Relaxed structures: BN on SnSe

In the stack, the two sheets are strained by up to about 3% to share a cell.

The stack (B28N28Se16Sn16), relaxed in r2SCAN+rVV10:
88
Lattice="8.9953 0 0 -4.3238 16.76 0 0 0 20.4106" pbc="T T F"
Sn 2.456 2.099 7.005
Sn 6.954 2.099 7.005
Sn 2.5 6.291 7.005
Sn 6.998 6.291 7.005
Sn -1.954 10.479 7.005
Sn 2.543 10.48 7.005
Sn -1.91 14.672 7.005
Sn 2.587 14.671 7.005
Se -0.142 4.184 7.235
Se 4.356 4.184 7.231
Se -0.098 8.375 7.233
Se 4.399 8.374 7.234
Se -0.055 12.564 7.233
Se 4.443 12.564 7.232
Se -0.011 16.754 7.232
Se 4.487 16.755 7.234
Se 2.089 2.089 9.682
Se 6.589 2.088 9.684
Se 2.13 6.282 9.684
Se 6.63 6.28 9.683
Se -2.319 10.469 9.683
Se 2.176 10.469 9.683
Se -2.281 14.66 9.684
Se 2.22 14.662 9.682
Sn 0.183 0.005 9.906
Sn 4.677 0.005 9.907
Sn 0.223 4.194 9.908
Sn 4.72 4.196 9.901
Sn 0.267 8.385 9.906
Sn 4.768 8.385 9.907
Sn 0.311 12.578 9.905
Sn 4.806 12.572 9.904
B 0.308 0.17 13.411
N 7.918 0.571 13.416
B 2.724 0.767 13.404
N 1.339 1.169 13.41
B 5.141 1.368 13.411
N 3.755 1.767 13.407
B 7.555 1.965 13.406
N 6.169 2.366 13.416
B 0.976 2.563 13.407
N -0.409 2.964 13.409
B 3.391 3.162 13.408
N 2.006 3.564 13.405
B 5.808 3.76 13.417
N 4.421 4.161 13.426
B -0.773 4.359 13.405
N 6.837 4.76 13.407
B 1.645 4.959 13.41
N 0.258 5.359 13.41
B 4.059 5.557 13.414
N 2.674 5.957 13.418
B 6.476 6.155 13.402
N 5.089 6.556 13.405
B -0.106 6.754 13.409
N -1.49 7.155 13.412
B 2.312 7.351 13.409
N 0.926 7.752 13.411
B 4.726 7.951 13.408
N 3.34 8.352 13.414
B -1.852 8.549 13.407
N 5.757 8.95 13.408
B 0.562 9.148 13.413
N -0.823 9.549 13.413
B 2.978 9.746 13.404
N 1.592 10.147 13.414
B 5.394 10.346 13.406
N 4.008 10.746 13.404
B -1.187 10.943 13.408
N -2.572 11.345 13.411
B 1.23 11.541 13.412
N -0.156 11.942 13.419
B 3.645 12.14 13.406
N 2.259 12.542 13.402
B -2.933 12.739 13.416
N 4.676 13.14 13.421
B -0.519 13.338 13.409
N -1.903 13.738 13.413
B 1.899 13.938 13.404
N 0.512 14.337 13.404
B 4.313 14.536 13.413
N 2.928 14.936 13.416
B -2.266 15.133 13.404
N -3.652 15.534 13.409
B 0.148 15.731 13.407
N -1.236 16.133 13.41
B 2.566 16.33 13.411
N 1.18 16.731 13.41
